Relaxed point defects in CsAlSi2Sb4Se12 (P-42c)

Each is one defect in a periodic cell, named by the atoms that it adds and removes. Nearby atoms may have rearranged, and its site needn't be the most stable one. Unless it was free, the lattice is the bulk crystal's, which may come from another functional.

One interstitial Sb atom (Al4Cs4Sb17Se48Si8, charge +4, atomic moments summing to 0.6 μB), relaxed in r2SCAN+rVV10:
81
Lattice="0 10.6828 -10.2766 10.6828 0 -10.2766 -10.6828 0 -10.2766" pbc="T T T"
Se 1.347 9.252 -27.284
Sb 2.418 7.779 -25.344
Se 4.246 9.491 -24.67
Se -1.342 9.34 -24.601
Cs -0.252 5.459 -23.223
Si 5.3 8.12 -23.153
Se 3.798 6.679 -22.21
Se 0.897 8.985 -22.177
Se -4.188 9.4 -21.803
Se 6.346 9.423 -21.6
Se -0.899 1.766 -21.218
Sb -2.444 7.832 -20.699
Sb 2.684 8.305 -20.489
Sb -7.593 8.12 -20.249
Se 1.173 6.322 -19.608
Se -1.851 4.599 -19.472
Se 4.095 3.943 -19.322
Se 6.557 6.641 -19.218
Se -1.581 9.733 -19.242
Se 8.973 9.439 -19.084
Se 1.908 0.658 -18.973
Se -4.231 7.15 -18.842
Sb 0.205 2.77 -18.747
Si 2.717 5.411 -18.213
Cs 5.028 10.545 -18.03
Si -7.965 5.187 -17.833
Si -2.951 5.639 -17.733
Se -1.461 1.428 -17.079
Se 6.602 3.785 -17.083
Se 4.038 6.869 -17.09
Se -6.599 6.606 -16.674
Se 1.533 9.668 -16.712
Se -4.192 4.077 -16.619
Se 1.443 4.283 -16.6
Se 9.352 6.36 -16.642
Se -1.312 6.557 -16.469
Sb 7.656 8.191 -15.923
Sb 3.108 2.36 -15.773
Al 0.034 0.04 -15.663
Sb -2.857 8.462 -15.503
Sb 8.255 2.935 -15.25
Sb 2.417 7.798 -15.214
Sb -2.373 3.101 -15.065
Se -4.165 1.281 -14.481
Se 6.406 1.291 -14.366
Se 4.317 9.359 -14.364
Se 1.261 1.489 -14.244
Se 3.872 4.069 -13.991
Se 6.854 6.582 -14.024
Se -3.915 6.714 -13.877
Se -1.076 9.111 -13.795
Se -6.895 3.898 -13.595
Si -5.177 2.534 -12.867
Si 5.32 2.674 -12.92
Si 5.413 7.953 -12.922
Cs 0.192 5.434 -12.74
Se -0.938 1.7 -11.881
Se -3.76 4.043 -11.944
Se 6.809 4.061 -11.861
Se 4.019 6.526 -11.807
Se 1.25 8.977 -11.575
Se -6.206 1.149 -11.355
Se 4.293 1.316 -11.409
Sb -8.023 2.943 -10.986
Sb -2.455 7.74 -10.608
Al 0.003 0.015 -10.479
Sb 2.437 2.907 -10.466
Sb -2.713 2.378 -10.174
Al 0.086 10.357 -10.047
Sb 7.408 2.476 -9.939
Se -1.185 4.27 -9.257
Se 1.449 6.271 -9.119
Se 1.619 0.977 -9.005
Se 4.096 3.669 -8.572
Si -2.683 5.26 -7.845
Cs -5.003 0.079 -7.745
Se -1.521 1.097 -6.494
Se 1.221 4.161 -6.156
Sb 2.711 2.27 -5.183
Al -0.052 0.015 -4.953
Se 0.89 1.671 -3.496

One interstitial Sb atom (Al4Cs4Sb17Se48Si8, charge +2, atomic moments summing to 0.6 μB), loosely relaxed in r2SCAN+rVV10:
81
Lattice="0 10.6828 -10.2766 10.6828 0 -10.2766 -10.6828 0 -10.2766" pbc="T T T"
Al -0.006 10.654 -30.74
Se 1.568 9.415 -27.154
Al -0.086 10.406 -25.78
Sb 2.433 7.704 -25.434
Se 4.309 9.379 -24.686
Se -1.14 8.87 -24.314
Cs -0.058 5.339 -23.203
Se 1.147 9.165 -22.157
Se 3.914 6.669 -22.088
Se -4.241 9.358 -21.684
Se 6.455 9.422 -21.682
Sb 2.325 2.954 -20.838
Sb -2.374 7.773 -20.828
Sb 2.905 8.441 -20.453
Sb -7.745 8.224 -20.204
Se 1.308 6.56 -19.5
Se -1.351 4.246 -19.371
Se -1.536 9.609 -19.268
Se 4.083 3.982 -19.192
Se 6.638 6.711 -19.202
Se 1.604 1.168 -19.067
Se 9.068 9.529 -19.114
Se -4.045 6.832 -19.019
Si 2.883 5.609 -18.177
Cs -5.151 10.582 -18.036
Si -2.725 5.394 -17.87
Sb -0.219 2.846 -17.075
Se 4.222 7.089 -17.089
Se 6.577 3.784 -17.042
Se -6.583 6.683 -16.88
Se -4.129 3.931 -16.817
Se 1.601 9.673 -16.8
Se -1.994 0.791 -16.647
Se 9.328 6.295 -16.571
Se -1.248 6.43 -16.49
Se 1.781 4.681 -16.354
Sb 3.209 2.506 -15.759
Sb 7.698 8.131 -15.701
Sb -2.82 8.34 -15.599
Sb 8.265 2.9 -15.241
Sb 2.463 7.845 -15.245
Sb -2.56 2.907 -15.009
Se 0.924 1.789 -14.6
Se -4.486 1.248 -14.271
Se 6.387 1.299 -14.336
Se 4.297 9.407 -14.262
Se -0.994 9.024 -13.952
Se 6.728 6.509 -13.904
Se -3.834 6.63 -13.903
Se 3.901 4.039 -13.816
Se -6.919 4.074 -13.812
Si -5.301 8.043 -12.883
Si 5.378 2.632 -12.783
Si -5.465 2.658 -12.784
Cs 0.095 5.446 -12.789
Si 5.333 7.956 -12.83
Se -1.031 1.647 -11.875
Se -3.937 4.044 -11.81
Se 6.801 4.034 -11.679
Se 3.893 6.578 -11.722
Se 9.542 1.557 -11.591
Se 1.218 9.16 -11.583
Se 4.253 1.252 -11.369
Se -6.523 1.282 -11.288
Sb -2.351 7.795 -10.597
Al 0.014 0.025 -10.454
Sb 2.396 2.904 -10.529
Sb -2.828 2.331 -10.169
Sb 7.717 2.286 -9.98
Se -1.249 4.194 -9.245
Se 1.307 6.339 -9.16
Se 1.544 1.083 -8.957
Se 4.067 3.791 -8.733
Si -2.694 5.251 -7.825
Cs 5.137 0.03 -7.703
Si 2.678 5.259 -7.68
Se -1.608 1.044 -6.522
Se 1.249 4.216 -6.24
Sb 2.847 2.373 -5.307
Al -0.002 0.015 -5.068
Se 1.015 1.659 -3.67

Se in place of one Cs atom (Al4Cs3Sb16Se49Si8, charge +1), relaxed in r2SCAN+rVV10:
80
Lattice="0 10.6828 -10.2766 10.6828 0 -10.2766 -10.6828 0 -10.2766" pbc="T T T"
Se 1.499 9.476 -27.206
Al -0.044 10.622 -25.738
Sb 2.253 7.696 -25.604
Se -1.067 8.968 -24.331
Se 3.864 9.529 -24.107
Cs -0.012 5.297 -23.096
Si 5.355 8.011 -23.042
Se 3.952 6.573 -21.985
Se 1.3 9.098 -22.048
Se -4.275 9.353 -21.705
Se 6.423 9.37 -21.569
Sb 2.358 2.852 -20.859
Sb -2.367 7.782 -20.896
Sb -7.764 8.331 -20.404
Sb 2.927 8.261 -20.235
Se -1.242 4.237 -19.468
Se 1.222 6.453 -19.48
Se -1.474 9.591 -19.326
Se 1.566 1.044 -19.237
Se 9.089 9.529 -19.158
Se 3.971 3.878 -19.069
Se -3.967 6.835 -19.049
Se 6.602 6.765 -19.036
Si 2.578 5.332 -18.011
Si -7.945 5.424 -18.024
Si -2.6 5.351 -17.993
Se 6.562 3.76 -16.998
Se -4.032 3.927 -16.914
Se 4.02 6.75 -16.94
Se -6.555 6.897 -16.949
Se 1.647 9.613 -16.856
Se -1.647 1.069 -16.831
Se 1.207 4.279 -16.52
Se 9.341 6.267 -16.511
Se -1.23 6.39 -16.49
Sb 2.847 2.302 -15.944
Sb -2.849 8.382 -15.912
Sb 7.791 8.23 -15.7
Se -5.362 10.674 -15.429
Sb -2.387 2.876 -15.165
Sb 2.382 7.806 -15.192
Se 4.294 9.377 -14.363
Se -4.304 1.306 -14.343
Se 4.012 3.936 -14.175
Se 1.201 1.486 -14.133
Se -4.041 6.785 -14.138
Se -1.178 9.186 -14.121
Se 6.779 6.556 -13.983
Se 6.752 1.168 -13.894
Se -6.812 4.111 -13.93
Si -5.362 2.702 -12.87
Cs 0.015 5.347 -12.902
Si 5.354 7.969 -12.903
Si 5.303 2.709 -12.811
Se 3.863 6.59 -11.86
Se -1.02 1.673 -11.812
Se -3.864 4.082 -11.836
Se 6.793 4.077 -11.784
Se 1.059 9.042 -11.763
Se 9.491 1.578 -11.699
Se -6.395 1.306 -11.396
Se 4.26 1.352 -11.325
Sb 2.383 2.998 -10.51
Sb -2.375 7.717 -10.502
Al 0.089 0.051 -10.442
Al -0.04 10.63 -10.343
Sb -2.876 2.333 -10.139
Sb 7.774 2.409 -9.981
Se -1.296 4.243 -9.232
Se 1.322 6.435 -9.222
Se 1.6 1.149 -8.932
Se 4.101 3.916 -8.762
Si -2.718 5.249 -7.76
Cs 5.35 0.034 -7.618
Se -1.522 1.145 -6.693
Se 1.349 4.384 -6.248
Sb 2.898 2.444 -5.402
Al 0.035 0.04 -5.209
Sb -2.254 2.944 -5.109
Se 1.042 1.697 -3.796

Se in place of one Cs atom (Al4Cs3Sb16Se49Si8, charge +3), loosely relaxed in r2SCAN+rVV10:
80
Lattice="0 10.6828 -10.2766 10.6828 0 -10.2766 -10.6828 0 -10.2766" pbc="T T T"
Se 0.972 9.063 -26.925
Sb 2.602 7.65 -25.308
Se -0.708 8.891 -24.789
Se 4.275 9.516 -24.67
Cs -0.024 5.302 -23.022
Si -5.101 8.025 -23.011
Se 3.914 6.655 -22.166
Se 1.114 9.092 -21.983
Se -3.858 9.476 -21.784
Se 6.433 9.396 -21.677
Sb -2.164 7.85 -20.62
Sb 2.907 8.275 -20.357
Sb -2.93 2.523 -20.112
Se 1.323 6.366 -19.53
Se 1.454 0.766 -19.359
Se -1.235 4.329 -19.295
Se 9.036 9.382 -19.227
Se 4.07 3.774 -19.073
Se 6.461 6.718 -19.076
Se -1.457 9.707 -19.046
Se -3.867 7.019 -18.772
Se -7.747 9.656 -18.485
Si -7.986 5.44 -18.074
Si 2.689 5.301 -18.042
Cs 5.231 10.594 -17.954
Si -2.541 5.448 -17.797
Se -6.669 7.13 -17.18
Se 6.523 3.761 -16.952
Se -1.62 1.202 -16.879
Se 4.063 6.762 -16.922
Se -4.059 4.068 -16.788
Se 1.361 4.177 -16.562
Se 9.289 6.269 -16.636
Se 1.608 9.505 -16.639
Se -1.11 6.481 -16.321
Sb 7.761 8.17 -15.809
Sb -2.87 8.325 -15.793
Sb 3.169 2.525 -15.653
Al 0.029 0.328 -15.479
Sb 8.258 3.02 -15.153
Sb -2.454 2.898 -15.108
Sb 2.438 7.646 -15.082
Se -4.326 1.232 -14.407
Se 6.417 1.405 -14.218
Se 4.256 9.278 -14.107
Se 1.36 1.57 -14.045
Se -3.901 6.706 -14.03
Se 6.974 6.603 -13.89
Se -1.412 9.707 -13.94
Se -6.772 4.063 -13.818
Se 3.903 4.188 -13.77
Si -5.317 2.596 -12.854
Si -5.334 8.102 -12.929
Cs -0.018 5.021 -12.833
Si 5.393 2.792 -12.735
Se 0.391 8.979 -12.366
Se -3.839 3.966 -11.818
Se -0.977 1.569 -11.706
Se 6.822 4.198 -11.618
Se 9.556 1.782 -11.531
Se -6.292 1.156 -11.348
Se 4.366 1.339 -11.303
Se 4.391 6.627 -11.301
Sb -8.154 2.766 -10.605
Sb -2.544 7.591 -10.584
Al -0.317 10.475 -10.555
Sb 2.511 8.191 -10.511
Sb 2.447 2.876 -10.446
Al 0.12 0.031 -10.241
Sb -2.862 2.239 -10.075
Se 1.193 6.323 -9.315
Se -1.366 4.211 -9.207
Se 1.741 1.048 -8.805
Se 4.122 3.959 -8.731
Si -2.834 5.22 -7.79
Se -1.467 1.296 -6.511
Se 1.38 4.481 -6.203
Sb 2.926 2.507 -5.395
Al 0.115 0.206 -5.113
Se 1.192 1.758 -3.671

Se in place of one Cs atom (Al4Cs3Sb16Se49Si8, charge -1), loosely relaxed in r2SCAN+rVV10:
80
Lattice="0 10.6828 -10.2766 10.6828 0 -10.2766 -10.6828 0 -10.2766" pbc="T T T"
Se 1.501 9.452 -27.173
Al 0.068 10.636 -25.678
Sb 2.095 7.508 -25.598
Se 3.686 9.17 -24.425
Se -1.062 9.023 -24.302
Si 5.064 7.886 -23.173
Cs 0.036 5.352 -22.917
Se 3.828 6.427 -21.909
Se 0.992 8.928 -21.865
Se 6.181 9.34 -21.772
Se -4.303 9.32 -21.68
Sb 2.393 2.85 -20.749
Sb -2.384 7.809 -20.747
Al -0.021 10.674 -20.578
Sb -7.777 8.275 -20.428
Sb 2.841 8.195 -20.241
Se -1.23 4.259 -19.346
Se 1.227 6.369 -19.336
Se 8.949 9.615 -19.341
Se 1.633 0.939 -19.224
Se -1.71 9.715 -19.172
Se 6.539 6.833 -19.115
Se -4.025 6.798 -18.973
Se 4.003 3.805 -18.92
Cs 5.335 10.65 -18.022
Si 2.588 5.261 -17.869
Si -2.611 5.371 -17.889
Se 6.728 3.931 -16.957
Se -6.686 6.738 -16.968
Se -4.042 3.881 -16.895
Se 4.026 6.738 -16.869
Se -1.562 1.047 -16.79
Se 1.581 9.588 -16.833
Se 9.451 6.518 -16.685
Se 1.273 4.191 -16.37
Se -1.301 6.446 -16.396
Sb 3.027 2.17 -15.793
Sb -3.065 8.485 -15.812
Sb 7.829 8.324 -15.714
Sb -2.38 2.849 -15.167
Sb 2.366 7.806 -15.165
Se 4.3 9.374 -14.359
Se -4.307 1.28 -14.346
Se 4.144 3.958 -14.193
Se -4.068 6.728 -14.088
Se -1.301 9.272 -14.094
Se 1.277 1.467 -14.01
Se 7.09 1.463 -13.983
Se -6.841 4.084 -14.001
Se 6.856 6.581 -14.013
Si -5.383 2.709 -12.913
Cs -0.056 5.351 -12.915
Si 5.389 7.949 -12.929
Si 5.515 2.788 -12.848
Se -3.89 4.102 -11.888
Se 3.877 6.567 -11.914
Se 1.048 9.018 -11.788
Se -1.078 1.623 -11.724
Se 6.847 4.19 -11.651
Se 9.636 1.75 -11.644
Se 4.406 1.329 -11.495
Se -6.376 1.332 -11.392
Sb 2.459 2.887 -10.665
Sb -2.547 7.802 -10.684
Al -0.018 10.654 -10.383
Sb -2.922 2.419 -10.104
Sb 7.831 2.44 -9.943
Se -1.332 4.376 -9.333
Se 1.327 6.343 -9.322
Se 1.721 1.06 -9.033
Se 4.13 3.84 -8.888
Si 2.709 5.277 -7.843
Si -2.678 5.431 -7.815
Se -1.471 1.273 -6.684
Se 1.281 4.183 -6.422
Sb 2.887 2.371 -5.453
Al -0.034 0.046 -5.208
Se -4.918 0.394 -5.226
Sb -1.984 3.207 -5.129
Se 1.077 1.631 -3.789

Se in place of one Cs atom (Al4Cs3Sb16Se49Si8, charge -3), loosely relaxed in r2SCAN+rVV10:
80
Lattice="0 10.6828 -10.2766 10.6828 0 -10.2766 -10.6828 0 -10.2766" pbc="T T T"
Se 1.617 9.668 -27.165
Sb 2.289 7.812 -25.527
Se 4.255 9.332 -24.658
Se -1.064 9.014 -24.445
Si -5.171 8.004 -23.168
Cs -0.036 5.325 -23.116
Se 3.857 6.603 -22.038
Se 1.046 9.052 -22.002
Se -3.942 9.469 -21.955
Se 6.404 9.344 -21.654
Sb 2.446 2.932 -20.852
Sb -2.403 7.809 -20.719
Al -0.023 0.112 -20.568
Sb 2.851 8.326 -20.343
Sb -7.584 8.498 -19.828
Se 1.274 6.438 -19.451
Se -1.355 4.339 -19.421
Se -1.623 9.681 -19.158
Se 9.008 9.675 -19.185
Se 1.299 1.478 -19.125
Se 6.701 6.707 -19.123
Se 4.068 3.898 -19.029
Se -6.005 10.156 -18.993
Se -4.129 6.977 -18.914
Si 2.695 5.379 -17.999
Si -2.727 5.458 -17.974
Se 4.108 6.856 -16.976
Se 6.619 3.841 -16.901
Se -6.816 6.607 -16.937
Se -1.657 1.166 -16.837
Se -4.082 4.012 -16.841
Se 9.471 6.32 -16.671
Se 1.604 9.595 -16.705
Se 1.339 4.351 -16.479
Se -1.296 6.493 -16.509
Sb 7.845 8.181 -15.817
Sb 2.938 2.399 -15.695
Sb -2.871 8.396 -15.616
Al -0.025 0.016 -15.502
Sb -2.378 2.966 -15.161
Al 0.053 10.637 -15.184
Sb 8.252 2.877 -15.102
Sb 2.532 7.815 -15.104
Se -4.282 1.386 -14.353
Se 4.471 9.399 -14.412
Se 6.317 1.338 -14.3
Se 1.068 1.624 -14.095
Se -6.831 4.135 -13.992
Se 6.873 6.536 -14.036
Se 3.809 4.088 -13.858
Se -3.898 6.628 -13.939
Se -1.006 8.939 -13.879
Si -5.388 2.772 -12.884
Si -5.376 7.983 -12.869
Si 5.27 2.693 -12.787
Cs 0.103 5.351 -12.801
Se -1.17 1.584 -11.754
Se -3.889 4.079 -11.781
Se 9.401 1.629 -11.706
Se 6.676 4.135 -11.699
Se 4.04 6.833 -11.701
Se 1.295 9.27 -11.476
Se 4.263 1.249 -11.371
Se -6.33 1.32 -11.404
Sb 2.357 2.959 -10.461
Sb -2.307 7.807 -10.542
Al -0.046 0.018 -10.349
Sb -3.118 2.177 -10.12
Sb 7.703 2.458 -9.993
Se 1.229 5.714 -9.377
Se -1.383 3.947 -9.217
Se 1.541 1.065 -8.922
Se 4.081 3.647 -8.63
Si -2.637 5.187 -7.793
Cs 5.322 0.008 -7.72
Si 2.527 5.068 -7.707
Se -1.548 1.013 -6.335
Se 1.189 3.99 -6.181
Sb 2.895 2.278 -5.285
Se 1.188 1.533 -3.531

Se in place of one Cs atom (Al4Cs3Sb16Se49Si8, charge +2, atomic moments summing to 0.7 μB), loosely relaxed in r2SCAN+rVV10:
80
Lattice="0 10.6828 -10.2766 10.6828 0 -10.2766 -10.6828 0 -10.2766" pbc="T T T"
Se 1.149 9.273 -26.919
Sb 2.586 7.655 -25.224
Se 4.334 9.469 -24.634
Se -0.899 8.924 -24.546
Cs -0.113 5.268 -23.101
Se 3.933 6.673 -22.109
Se 1.146 9.081 -22.073
Se -4.233 9.311 -21.737
Se 6.452 9.443 -21.641
Sb -2.347 7.765 -20.802
Sb -7.637 8.142 -20.355
Sb 2.875 8.323 -20.352
Se 1.279 6.404 -19.551
Se -1.284 4.242 -19.348
Se 4.092 3.887 -19.16
Se -1.547 9.614 -19.238
Se 6.587 6.712 -19.145
Se 9.018 9.493 -19.104
Se 1.302 1.212 -19.031
Se -4.022 6.848 -19.017
Si 2.685 5.353 -18.093
Se -7.834 10.357 -18.069
Si -7.995 5.35 -17.924
Si -2.672 5.382 -17.926
Se 6.623 3.778 -17.054
Se 4.086 6.799 -17.024
Se -6.59 6.861 -16.9
Se 1.638 9.609 -16.85
Se -4.13 3.983 -16.839
Se -1.648 1.238 -16.735
Se 1.359 4.237 -16.594
Se 9.38 6.347 -16.639
Se -1.259 6.432 -16.478
Sb 7.805 8.246 -15.827
Sb 3.072 2.473 -15.713
Sb -2.846 8.358 -15.67
Al 0.031 10.677 -15.422
Al -0.082 0.26 -15.279
Sb 8.316 2.886 -15.267
Sb 2.41 7.77 -15.258
Sb -2.511 3.007 -15.054
Se 4.31 9.335 -14.369
Se -4.347 1.302 -14.311
Se 6.48 1.297 -14.282
Se 1.298 1.666 -14
Se 4.062 4.143 -13.976
Se 6.899 6.574 -14.046
Se -1.018 9.072 -13.997
Se -3.839 6.667 -13.903
Se -6.915 3.995 -13.66
Si 5.421 7.931 -12.951
Cs 0.056 5.372 -12.861
Si -5.275 8.082 -12.865
Si 5.453 2.72 -12.836
Si -5.357 2.596 -12.73
Se 3.965 6.485 -11.904
Se -1.09 1.578 -11.805
Se -3.926 4.004 -11.687
Se 6.877 4.115 -11.717
Se 1.286 9.176 -11.642
Se 9.644 1.618 -11.525
Se 4.321 1.368 -11.384
Se -6.389 1.141 -11.274
Sb -8.175 2.898 -10.653
Sb -2.423 7.74 -10.572
Sb 2.418 2.942 -10.543
Al 0.034 0 -10.401
Al -0.114 10.518 -10.269
Sb -2.829 2.268 -10.023
Sb 7.761 2.419 -9.948
Se -1.237 4.216 -9.252
Se 1.307 6.464 -9.112
Se 1.619 1.1 -8.97
Se 4.061 3.903 -8.735
Si -2.683 5.255 -7.825
Cs 5.224 0.048 -7.71
Se -1.544 1.07 -6.578
Se 1.314 4.317 -6.147
Sb 2.882 2.402 -5.293
Se 1.068 1.598 -3.698

Se in place of one Cs atom (Al4Cs3Sb16Se49Si8, charge +4, atomic moments summing to 0.6 μB), loosely relaxed in r2SCAN+rVV10:
80
Lattice="0 10.6828 -10.2766 10.6828 0 -10.2766 -10.6828 0 -10.2766" pbc="T T T"
Se 0.96 9.086 -26.92
Sb 2.569 7.614 -25.333
Se -0.707 8.902 -24.78
Se 4.229 9.48 -24.664
Si 5.307 8.077 -23.195
Cs 0 5.306 -23.048
Si -5.068 8.063 -22.957
Se 3.883 6.635 -22.132
Se 1.135 9.117 -21.951
Se 6.408 9.379 -21.687
Se -3.891 9.544 -21.669
Sb -2.228 7.848 -20.595
Sb 2.933 8.284 -20.325
Sb -2.926 2.529 -20.154
Se 1.326 6.398 -19.483
Se 1.433 0.788 -19.337
Se -1.263 4.364 -19.318
Se 9.02 9.398 -19.242
Se 4.052 3.78 -19.078
Se 6.457 6.733 -19.074
Se -1.17 9.522 -18.931
Se -3.883 7.056 -18.712
Se -7.756 9.698 -18.481
Si -7.986 5.443 -18.104
Si 2.692 5.303 -18.014
Cs 5.303 10.618 -17.957
Si -2.562 5.439 -17.784
Se -6.679 7.112 -17.174
Se 6.494 3.76 -16.976
Se -1.645 1.213 -16.874
Se 4.107 6.724 -16.893
Se -4.082 4.054 -16.797
Se 1.344 4.182 -16.552
Se 9.281 6.27 -16.617
Se 1.674 9.47 -16.633
Se -1.135 6.451 -16.287
Sb 7.769 8.193 -15.791
Sb -2.905 8.274 -15.744
Sb 3.131 2.502 -15.646
Al 0.002 0.347 -15.463
Sb 8.229 2.914 -15.26
Sb -2.475 2.91 -15.105
Sb 2.5 7.622 -15.046
Se -4.345 1.241 -14.394
Se 6.417 1.327 -14.267
Se 4.315 9.28 -14.112
Se 1.308 1.604 -14.009
Se -3.952 6.659 -14.012
Se -1.414 9.68 -13.925
Se -6.803 4.071 -13.845
Se 3.957 4.179 -13.82
Se 7.036 6.66 -13.821
Si -5.358 2.609 -12.86
Si 5.431 2.772 -12.791
Cs -0.041 5.031 -12.814
Se 0.422 8.993 -12.35
Se -3.888 3.984 -11.806
Se -1.063 1.529 -11.66
Se 6.869 4.182 -11.699
Se 9.585 1.799 -11.545
Se -6.357 1.172 -11.37
Se 4.398 1.343 -11.339
Se 4.4 6.64 -11.302
Sb -8.194 2.792 -10.598
Sb -2.55 7.593 -10.59
Al -0.322 10.489 -10.554
Sb 2.494 2.904 -10.49
Sb 2.523 8.218 -10.504
Al 0.164 0.078 -10.233
Sb -2.939 2.292 -10.044
Se 1.193 6.344 -9.334
Se -1.381 4.22 -9.201
Se 1.781 1.1 -8.815
Se 4.149 3.988 -8.77
Si -2.841 5.241 -7.783
Se -1.347 1.249 -6.669
Se 1.375 4.461 -6.253
Sb 2.937 2.511 -5.445
Al 0.132 0.117 -5.129
Se 1.137 1.781 -3.771

Se in place of one Cs atom (Al4Cs3Sb16Se49Si8, charge -2, atomic moments summing to 0.6 μB), loosely relaxed in r2SCAN+rVV10:
80
Lattice="0 10.6828 -10.2766 10.6828 0 -10.2766 -10.6828 0 -10.2766" pbc="T T T"
Se 1.614 9.633 -27.185
Al -0.018 10.673 -25.793
Sb 2.307 7.815 -25.519
Se 4.256 9.35 -24.653
Se -1.06 9.02 -24.414
Cs -0.04 5.341 -23.123
Si -5.169 8.03 -23.145
Se 3.856 6.598 -22.052
Se 1.076 9.064 -22.006
Se -3.929 9.472 -21.93
Se 6.387 9.352 -21.668
Sb 2.425 2.944 -20.856
Sb -2.377 7.793 -20.713
Al -0.041 0.114 -20.581
Al -0.02 10.679 -20.605
Sb 2.865 8.313 -20.342
Sb -7.69 8.425 -20.049
Se -1.336 4.308 -19.422
Se 1.263 6.451 -19.445
Se 9.057 9.612 -19.206
Se 1.327 1.424 -19.144
Se 6.674 6.737 -19.103
Se -1.6 9.658 -19.146
Se 4.05 3.904 -19.036
Se -6.064 9.947 -19.034
Se -4.103 6.944 -18.919
Si -2.702 5.43 -17.969
Si 2.679 5.383 -17.997
Cs 5.32 10.665 -17.975
Se 4.096 6.842 -16.95
Se -1.672 1.117 -16.851
Se 6.628 3.844 -16.94
Se -4.072 3.982 -16.854
Se -6.743 6.614 -16.882
Se 1.596 9.591 -16.694
Se 9.442 6.354 -16.601
Se 1.32 4.333 -16.493
Se -1.287 6.47 -16.494
Sb 7.819 8.216 -15.763
Sb 2.928 2.399 -15.709
Sb -2.883 8.371 -15.637
Sb -2.375 2.925 -15.175
Al 0.025 10.654 -15.212
Sb 8.247 2.888 -15.121
Sb 2.496 7.795 -15.104
Se 4.412 9.395 -14.355
Se 6.31 1.342 -14.314
Se -4.277 1.357 -14.326
Se 1.065 1.607 -14.111
Se -6.812 4.12 -13.968
Se 6.839 6.539 -14.007
Se 3.798 4.089 -13.867
Se -3.901 6.62 -13.946
Se -1.046 8.967 -13.9
Si -5.367 2.754 -12.862
Si -5.38 7.98 -12.88
Si 5.274 2.707 -12.81
Cs 0.052 5.295 -12.801
Se -3.871 4.083 -11.769
Se -1.132 1.589 -11.721
Se 9.376 1.602 -11.721
Se 6.682 4.121 -11.698
Se 4.055 6.793 -11.658
Se 1.283 9.283 -11.575
Se -6.353 1.33 -11.392
Se 4.247 1.26 -11.385
Sb -2.359 7.789 -10.57
Sb 2.389 2.889 -10.471
Sb -3.003 2.267 -10.061
Sb 7.707 2.442 -9.98
Se 1.262 6.04 -9.254
Se -1.31 4.09 -9.204
Se 1.584 1.032 -8.9
Se 4.071 3.703 -8.652
Si -2.636 5.252 -7.764
Si 2.572 5.145 -7.677
Se -1.556 1.042 -6.376
Se 1.207 4.035 -6.206
Sb 2.893 2.294 -5.287
Se 1.14 1.576 -3.561

Se in place of one Al atom (Al3Cs4Sb16Se49Si8, charge +3), loosely relaxed in r2SCAN+rVV10:
80
Lattice="0 10.6828 -10.2766 10.6828 0 -10.2766 -10.6828 0 -10.2766" pbc="T T T"
Se 1.705 9.654 -27.236
Al 0.003 10.678 -25.858
Sb 2.355 7.861 -25.489
Se 4.25 9.41 -24.611
Se -1.063 9.115 -24.389
Cs 0.003 5.509 -23.192
Si 5.278 8.015 -23.119
Si -5.313 8.101 -23.141
Se 3.859 6.61 -22.03
Se 1.091 9.077 -21.981
Se 6.399 9.414 -21.693
Se -4.253 9.431 -21.643
Sb -2.37 7.818 -20.783
Sb 2.838 8.286 -20.3
Sb -3.025 2.505 -19.696
Sb -7.633 8.16 -19.735
Se 1.338 1.126 -19.567
Se 9.362 9.535 -19.566
Se 1.254 6.355 -19.499
Se -1.315 4.363 -19.29
Se -1.603 9.613 -19.151
Se 3.955 3.702 -19.082
Se 6.724 6.981 -19.08
Se -4.068 6.895 -18.997
Si 2.629 5.266 -18.044
Cs 5.132 10.563 -17.916
Si -2.682 5.502 -17.84
Se -1.717 1.009 -16.955
Se 6.606 3.969 -17.012
Se 4.07 6.71 -17.01
Se -4.07 3.991 -16.82
Se -6.607 6.681 -16.819
Se 1.529 9.58 -16.763
Se 1.274 4.207 -16.539
Se 9.405 6.47 -16.535
Se -1.268 6.549 -16.404
Sb 2.931 2.405 -15.654
Sb 7.75 8.276 -15.651
Sb -2.849 8.394 -15.46
Sb 8.252 2.953 -15.258
Sb 2.428 7.729 -15.251
Al -0.003 10.681 -15.266
Sb -2.353 2.81 -15.209
Se 6.372 1.304 -14.421
Se 4.306 9.377 -14.422
Se -4.251 1.267 -14.331
Se 1.06 1.568 -14.115
Se -6.78 4.051 -13.858
Se 3.918 4.079 -13.857
Se -3.904 6.628 -13.859
Se 6.762 6.604 -13.854
Se -0.98 9.056 -13.805
Si 5.299 2.573 -12.868
Cs 0.004 5.178 -12.91
Si -5.278 2.665 -12.842
Se 7.016 3.823 -11.753
Se -3.861 4.071 -11.751
Se 3.675 6.839 -11.763
Se -1.084 1.614 -11.701
Se 8.822 2.08 -11.709
Se 1.822 8.646 -11.693
Se 4.249 1.244 -11.366
Se -6.395 1.266 -11.414
Se 0.027 10.653 -10.906
Sb -8.234 2.99 -10.808
Sb -2.449 7.685 -10.806
Sb 2.371 2.864 -10.502
Al 0 0 -10.299
Sb -2.837 2.398 -10.021
Se -1.255 4.328 -9.217
Se 1.329 6.313 -9.021
Se 1.604 1.065 -8.874
Se 4.073 3.777 -8.716
Si -2.634 5.416 -7.765
Cs -5.143 0.108 -7.647
Si 2.687 5.176 -7.566
Se -1.538 1.096 -6.488
Se 1.267 4.13 -6.133
Sb 2.843 2.284 -5.181
Se 0.971 1.624 -3.527
